Relaxed structures from a DFT study of cyclo[C(CHCH3)CHCHCHCHCH] adsorbed on Mo(111)

They can include metastable forms and reference structures, such as a clean host or a free molecule. Learned potentials proposed many of the starting structures, and made any amorphous part.

A slab (C8H9Mo84), relaxed in rev-vdW-DF2 with the first 42 atoms held:
101
Lattice="11.7814 0 0 -5.8907 10.203 0 0 0 27.5" pbc="T T F"
Mo 9.257 0.486 6
Mo 1.683 1.943 6
Mo 5.891 3.401 6
Mo -1.683 4.859 6
Mo 2.525 6.316 6
Mo 6.732 7.774 6
Mo -0.841 9.231 6
Mo 6.732 0.972 6.909
Mo -0.841 2.429 6.909
Mo 3.366 3.887 6.909
Mo 7.574 5.344 6.909
Mo 0 6.802 6.909
Mo 4.208 8.26 6.909
Mo -3.366 9.717 6.909
Mo 0 0 7.818
Mo 4.208 1.458 7.818
Mo 8.415 2.915 7.818
Mo 0.842 4.373 7.818
Mo 5.049 5.83 7.818
Mo -2.525 7.288 7.818
Mo 1.683 8.745 7.818
Mo 9.257 0.486 8.727
Mo 1.683 1.943 8.727
Mo 5.891 3.401 8.727
Mo -1.683 4.859 8.727
Mo 2.525 6.316 8.727
Mo 6.732 7.774 8.727
Mo -0.841 9.231 8.727
Mo 6.732 0.972 9.636
Mo -0.841 2.429 9.636
Mo 3.366 3.887 9.636
Mo 7.574 5.344 9.636
Mo 0 6.802 9.636
Mo 4.208 8.26 9.636
Mo -3.366 9.717 9.636
Mo 0 0 10.545
Mo 4.208 1.458 10.545
Mo 8.415 2.915 10.545
Mo 0.842 4.373 10.545
Mo 5.049 5.83 10.545
Mo -2.525 7.288 10.545
Mo 1.683 8.745 10.545
Mo 9.259 0.495 11.468
Mo 1.678 1.942 11.467
Mo 5.903 3.407 11.471
Mo -1.681 4.854 11.471
Mo 2.526 6.309 11.467
Mo 6.727 7.774 11.469
Mo -0.844 9.23 11.455
Mo 6.731 0.968 12.356
Mo -0.851 2.426 12.396
Mo 3.365 3.873 12.4
Mo 7.579 5.335 12.412
Mo 0.001 6.793 12.375
Mo 4.204 8.256 12.399
Mo -3.371 9.71 12.377
Mo 1.669 8.758 13.249
Mo 4.22 1.45 13.255
Mo 8.397 2.909 13.319
Mo 0.84 4.374 13.301
Mo 5.055 5.829 13.305
Mo -2.527 7.289 13.267
Mo 5.889 10.196 13.306
Mo -0.852 9.223 14.138
Mo 9.231 0.472 14.249
Mo 5.876 3.371 14.244
Mo 1.682 1.944 14.267
Mo -1.71 4.865 14.273
Mo 2.523 6.324 14.268
Mo 6.751 7.762 14.266
Mo -0.874 2.428 15.03
Mo 3.371 3.857 15.032
Mo -0.003 6.803 15.033
Mo 4.181 8.264 15.028
Mo -3.367 9.719 15.041
Mo 6.728 0.988 15.134
Mo 7.596 5.356 15.055
Mo 0.839 4.348 15.744
Mo 5.042 5.825 15.733
Mo 5.853 10.2 15.743
Mo 4.157 1.369 15.8
Mo 8.419 2.88 15.83
Mo -2.445 7.38 15.823
Mo 1.607 8.699 15.782
C 7.155 1.49 17.486
C 6.168 0.415 17.594
C 4.747 0.651 17.823
H 8.157 1.119 17.773
H 7.509 3.666 17.817
C -0.191 8.151 17.799
C -1.611 8.387 17.775
C 0.741 9.238 17.762
C -2.07 9.757 17.815
H 5.825 3.186 17.889
C 6.835 2.83 18.137
H 0.159 7.188 18.176
H -3.076 9.941 18.196
H 4.435 1.582 18.32
H -2.234 7.654 18.318
H 1.712 9.102 18.27
H 6.958 2.772 19.234

A slab (C8H9Mo84), relaxed in rev-vdW-DF2 with the first 42 atoms held:
101
Lattice="11.7814 0 0 -5.8907 10.203 0 0 0 27.5" pbc="T T F"
Mo 9.257 0.486 6
Mo 1.683 1.943 6
Mo 5.891 3.401 6
Mo -1.683 4.859 6
Mo 2.525 6.316 6
Mo 6.732 7.774 6
Mo -0.841 9.231 6
Mo 6.732 0.972 6.909
Mo -0.841 2.429 6.909
Mo 3.366 3.887 6.909
Mo 7.574 5.344 6.909
Mo 0 6.802 6.909
Mo 4.208 8.26 6.909
Mo -3.366 9.717 6.909
Mo 0 0 7.818
Mo 4.208 1.458 7.818
Mo 8.415 2.915 7.818
Mo 0.842 4.373 7.818
Mo 5.049 5.83 7.818
Mo -2.525 7.288 7.818
Mo 1.683 8.745 7.818
Mo 9.257 0.486 8.727
Mo 1.683 1.943 8.727
Mo 5.891 3.401 8.727
Mo -1.683 4.859 8.727
Mo 2.525 6.316 8.727
Mo 6.732 7.774 8.727
Mo -0.841 9.231 8.727
Mo 6.732 0.972 9.636
Mo -0.841 2.429 9.636
Mo 3.366 3.887 9.636
Mo 7.574 5.344 9.636
Mo 0 6.802 9.636
Mo 4.208 8.26 9.636
Mo -3.366 9.717 9.636
Mo 0 0 10.545
Mo 4.208 1.458 10.545
Mo 8.415 2.915 10.545
Mo 0.842 4.373 10.545
Mo 5.049 5.83 10.545
Mo -2.525 7.288 10.545
Mo 1.683 8.745 10.545
Mo 9.256 0.485 11.462
Mo 1.68 1.945 11.464
Mo 5.893 3.4 11.463
Mo -1.684 4.865 11.474
Mo 2.519 6.319 11.46
Mo 6.737 7.772 11.472
Mo -0.843 9.224 11.473
Mo 6.733 0.956 12.392
Mo -0.842 2.437 12.388
Mo 3.365 3.883 12.38
Mo 7.58 5.343 12.409
Mo -0.011 6.795 12.363
Mo 4.204 8.261 12.385
Mo -3.366 9.704 12.404
Mo 4.201 1.451 13.291
Mo 8.411 2.916 13.291
Mo 0.824 4.409 13.302
Mo 5.054 5.827 13.291
Mo -2.504 7.279 13.324
Mo 1.666 8.722 13.305
Mo 5.89 10.201 13.287
Mo 1.665 1.961 14.244
Mo 2.53 6.317 14.227
Mo 6.75 7.768 14.249
Mo -0.858 9.193 14.242
Mo 9.253 0.487 14.265
Mo 5.884 3.385 14.252
Mo -1.688 4.898 14.268
Mo 6.726 0.942 15.017
Mo -0.84 2.453 15.014
Mo 3.363 3.89 15.003
Mo 7.553 5.323 15.039
Mo 4.207 8.252 15.014
Mo -3.383 9.74 15.032
Mo 0.041 6.826 15.149
Mo 11.73 0.021 15.73
Mo 4.191 1.487 15.724
Mo 8.405 2.867 15.731
Mo 5.03 5.814 15.734
Mo 0.878 4.289 15.769
Mo 1.73 8.775 15.79
Mo -2.571 7.298 16.008
C 0.514 7.187 17.386
C -0.933 7.259 17.698
H 0.949 8.183 17.708
H -1.024 9.432 17.677
H -1.273 5.095 17.798
C -1.611 8.516 17.784
H 0.94 5.075 17.927
C -1.736 6.082 17.859
H 2.361 6.145 17.871
C -3.137 6.158 18.023
C -3.789 7.417 18.039
C -3.013 8.597 17.957
H -3.49 9.577 18.034
H 8.062 5.242 18.136
C 1.297 6.114 18.137
H 6.906 7.477 18.122
H 1.193 6.212 19.234

A slab (C8H9Mo84), relaxed in rev-vdW-DF2 with the first 42 atoms held:
101
Lattice="11.7814 0 0 -5.8907 10.203 0 0 0 27.5" pbc="T T F"
Mo 9.257 0.486 6
Mo 1.683 1.943 6
Mo 5.891 3.401 6
Mo -1.683 4.859 6
Mo 2.525 6.316 6
Mo 6.732 7.774 6
Mo -0.841 9.231 6
Mo 6.732 0.972 6.909
Mo -0.841 2.429 6.909
Mo 3.366 3.887 6.909
Mo 7.574 5.344 6.909
Mo 0 6.802 6.909
Mo 4.208 8.26 6.909
Mo -3.366 9.717 6.909
Mo 0 0 7.818
Mo 4.208 1.458 7.818
Mo 8.415 2.915 7.818
Mo 0.842 4.373 7.818
Mo 5.049 5.83 7.818
Mo -2.525 7.288 7.818
Mo 1.683 8.745 7.818
Mo 9.257 0.486 8.727
Mo 1.683 1.943 8.727
Mo 5.891 3.401 8.727
Mo -1.683 4.859 8.727
Mo 2.525 6.316 8.727
Mo 6.732 7.774 8.727
Mo -0.841 9.231 8.727
Mo 6.732 0.972 9.636
Mo -0.841 2.429 9.636
Mo 3.366 3.887 9.636
Mo 7.574 5.344 9.636
Mo 0 6.802 9.636
Mo 4.208 8.26 9.636
Mo -3.366 9.717 9.636
Mo 0 0 10.545
Mo 4.208 1.458 10.545
Mo 8.415 2.915 10.545
Mo 0.842 4.373 10.545
Mo 5.049 5.83 10.545
Mo -2.525 7.288 10.545
Mo 1.683 8.745 10.545
Mo 9.257 0.472 11.47
Mo 1.676 1.946 11.466
Mo 5.889 3.403 11.453
Mo -1.68 4.864 11.465
Mo 2.52 6.319 11.469
Mo 6.736 7.779 11.469
Mo -0.832 9.226 11.469
Mo 6.731 0.967 12.355
Mo -0.848 2.429 12.398
Mo 3.362 3.883 12.377
Mo 7.574 5.344 12.374
Mo 0.007 6.807 12.403
Mo 4.202 8.251 12.407
Mo -3.363 9.718 12.402
Mo 8.396 2.898 13.248
Mo 4.222 1.459 13.252
Mo 0.841 4.368 13.3
Mo 5.046 5.829 13.268
Mo -2.533 7.288 13.301
Mo 1.689 8.761 13.321
Mo 5.883 10.191 13.305
Mo 5.884 3.405 14.137
Mo 9.238 0.501 14.254
Mo 1.689 1.932 14.267
Mo -1.687 4.848 14.257
Mo 2.538 6.325 14.277
Mo 6.706 7.757 14.27
Mo -0.848 9.255 14.252
Mo -0.876 2.424 15.025
Mo 3.361 3.882 15.035
Mo 7.57 5.332 15.031
Mo 0.007 6.813 15.026
Mo -3.354 9.731 15.033
Mo 6.72 0.951 15.136
Mo 4.196 8.223 15.063
Mo 0.805 4.369 15.739
Mo -2.518 7.295 15.736
Mo 5.885 10.201 15.737
Mo 4.196 1.542 15.797
Mo 8.361 2.988 15.784
Mo 5.08 5.687 15.825
Mo 1.706 8.774 15.827
C 6.94 0.337 17.486
C 6.434 1.706 17.596
H 8.009 0.303 17.768
C 5.026 2.024 17.815
C 7.383 2.807 17.773
C 4.588 3.39 17.839
C 6.932 4.167 17.805
C 5.525 4.482 17.798
H 0.561 8.393 17.829
H -0.819 9.47 17.901
C 0.251 9.422 18.145
H 3.583 3.595 18.212
H 7.62 4.927 18.177
H 4.388 1.278 18.313
H 8.338 2.567 18.27
H 5.227 5.402 18.329
H 0.389 9.437 19.242

A slab (C8H9Mo84), relaxed in rev-vdW-DF2 with the first 42 atoms held:
101
Lattice="11.7814 0 0 -5.8907 10.203 0 0 0 27.5" pbc="T T F"
Mo 9.257 0.486 6
Mo 1.683 1.943 6
Mo 5.891 3.401 6
Mo -1.683 4.859 6
Mo 2.525 6.316 6
Mo 6.732 7.774 6
Mo -0.841 9.231 6
Mo 6.732 0.972 6.909
Mo -0.841 2.429 6.909
Mo 3.366 3.887 6.909
Mo 7.574 5.344 6.909
Mo 0 6.802 6.909
Mo 4.208 8.26 6.909
Mo -3.366 9.717 6.909
Mo 0 0 7.818
Mo 4.208 1.458 7.818
Mo 8.415 2.915 7.818
Mo 0.842 4.373 7.818
Mo 5.049 5.83 7.818
Mo -2.525 7.288 7.818
Mo 1.683 8.745 7.818
Mo 9.257 0.486 8.727
Mo 1.683 1.943 8.727
Mo 5.891 3.401 8.727
Mo -1.683 4.859 8.727
Mo 2.525 6.316 8.727
Mo 6.732 7.774 8.727
Mo -0.841 9.231 8.727
Mo 6.732 0.972 9.636
Mo -0.841 2.429 9.636
Mo 3.366 3.887 9.636
Mo 7.574 5.344 9.636
Mo 0 6.802 9.636
Mo 4.208 8.26 9.636
Mo -3.366 9.717 9.636
Mo 0 0 10.545
Mo 4.208 1.458 10.545
Mo 8.415 2.915 10.545
Mo 0.842 4.373 10.545
Mo 5.049 5.83 10.545
Mo -2.525 7.288 10.545
Mo 1.683 8.745 10.545
Mo 9.26 0.483 11.472
Mo 1.681 1.938 11.473
Mo 5.889 3.404 11.464
Mo -1.683 4.857 11.464
Mo 2.53 6.317 11.463
Mo 6.729 7.778 11.472
Mo -0.843 9.233 11.461
Mo 6.737 0.961 12.393
Mo -0.842 2.416 12.407
Mo 3.367 3.879 12.387
Mo 7.567 5.343 12.393
Mo 0.002 6.801 12.383
Mo 4.214 8.258 12.371
Mo -3.373 9.714 12.403
Mo 4.205 1.454 13.29
Mo 8.409 2.911 13.292
Mo 0.825 4.364 13.289
Mo 5.036 5.856 13.304
Mo -2.526 7.294 13.292
Mo 1.701 8.736 13.285
Mo 5.874 10.177 13.321
Mo 9.275 0.465 14.238
Mo 2.508 6.302 14.227
Mo -0.827 9.232 14.238
Mo 1.661 1.913 14.252
Mo 5.88 3.406 14.276
Mo -1.7 4.866 14.255
Mo 6.708 7.804 14.256
Mo 6.746 0.939 15.02
Mo -0.862 2.439 15.035
Mo 3.336 3.879 15.008
Mo 7.561 5.366 15.015
Mo 0.013 6.814 15.015
Mo -3.342 9.714 15.036
Mo 4.151 8.257 15.129
Mo 4.235 1.472 15.731
Mo 8.358 2.933 15.725
Mo 0.832 4.387 15.727
Mo 5.056 5.741 15.747
Mo -2.499 7.276 15.73
Mo 1.692 8.684 15.816
Mo 0.013 0.005 16.008
C 3.467 8.282 17.464
H 9.325 0.841 17.694
H 3.732 7.246 17.737
C 4.604 9.199 17.703
C 10.325 0.413 17.799
H 6.112 7.617 17.776
C 5.939 8.696 17.834
H 1.676 9.597 17.858
C 0.963 0.761 18.045
C -0.349 1.282 17.982
C -4.735 9.559 17.994
H 1.818 1.432 18.134
H -0.521 2.357 18.073
H -3.732 9.141 18.096
H 1.445 7.834 18.208
C 2.184 8.658 18.227
H 2.393 8.888 19.288

A slab (C8H9Mo84), relaxed in rev-vdW-DF2 with the first 42 atoms held:
101
Lattice="11.7814 0 0 -5.8907 10.203 0 0 0 27.5" pbc="T T F"
Mo 9.257 0.486 6
Mo 1.683 1.943 6
Mo 5.891 3.401 6
Mo -1.683 4.859 6
Mo 2.525 6.316 6
Mo 6.732 7.774 6
Mo -0.841 9.231 6
Mo 6.732 0.972 6.909
Mo -0.841 2.429 6.909
Mo 3.366 3.887 6.909
Mo 7.574 5.344 6.909
Mo 0 6.802 6.909
Mo 4.208 8.26 6.909
Mo -3.366 9.717 6.909
Mo 0 0 7.818
Mo 4.208 1.458 7.818
Mo 8.415 2.915 7.818
Mo 0.842 4.373 7.818
Mo 5.049 5.83 7.818
Mo -2.525 7.288 7.818
Mo 1.683 8.745 7.818
Mo 9.257 0.486 8.727
Mo 1.683 1.943 8.727
Mo 5.891 3.401 8.727
Mo -1.683 4.859 8.727
Mo 2.525 6.316 8.727
Mo 6.732 7.774 8.727
Mo -0.841 9.231 8.727
Mo 6.732 0.972 9.636
Mo -0.841 2.429 9.636
Mo 3.366 3.887 9.636
Mo 7.574 5.344 9.636
Mo 0 6.802 9.636
Mo 4.208 8.26 9.636
Mo -3.366 9.717 9.636
Mo 0 0 10.545
Mo 4.208 1.458 10.545
Mo 8.415 2.915 10.545
Mo 0.842 4.373 10.545
Mo 5.049 5.83 10.545
Mo -2.525 7.288 10.545
Mo 1.683 8.745 10.545
Mo 9.265 0.486 11.471
Mo 1.681 1.944 11.493
Mo 5.883 3.394 11.467
Mo -1.687 4.853 11.456
Mo 2.534 6.317 11.462
Mo 6.728 7.772 11.461
Mo -0.842 9.232 11.465
Mo 6.734 0.965 12.394
Mo -0.841 2.423 12.388
Mo 3.352 3.874 12.381
Mo 7.563 5.336 12.376
Mo -0.001 6.796 12.367
Mo 4.207 8.256 12.39
Mo -3.364 9.721 12.384
Mo 0.003 0.011 13.303
Mo 4.182 1.48 13.309
Mo 8.433 2.903 13.299
Mo 0.855 4.376 13.264
Mo 5.028 5.798 13.3
Mo -2.525 7.281 13.282
Mo 1.682 8.748 13.297
Mo 5.883 3.368 14.24
Mo -1.683 4.859 14.202
Mo 2.506 6.309 14.213
Mo 6.708 7.764 14.244
Mo 9.288 0.48 14.286
Mo 1.662 1.995 14.325
Mo -0.829 9.241 14.267
Mo 6.748 0.954 15.03
Mo 7.549 5.338 14.997
Mo -0.017 6.795 15.02
Mo 4.212 8.217 15.025
Mo -3.341 9.652 15.002
Mo -0.835 2.435 15.109
Mo 3.372 3.918 15.164
Mo 8.365 2.928 15.738
Mo -2.564 7.261 15.744
Mo 1.688 8.742 15.742
Mo 4.213 1.318 15.791
Mo 5.058 5.803 15.792
Mo -5.815 10.073 15.777
Mo 0.677 4.586 15.911
C 0.862 1.961 16.817
C 2.305 2.49 16.817
H 0.868 0.941 17.352
H 2.94 1.703 17.37
C -0.161 2.878 17.373
C 2.505 3.869 17.361
C 3.905 4.405 17.369
H -1.146 2.433 17.596
H 5.053 2.568 17.804
H 3.837 5.445 17.775
C 0.151 4.083 18.082
C 1.478 4.566 18.076
C 4.903 3.595 18.196
H 5.906 4.052 18.17
H -0.64 4.609 18.618
H 1.735 5.491 18.594
H 4.582 3.505 19.251
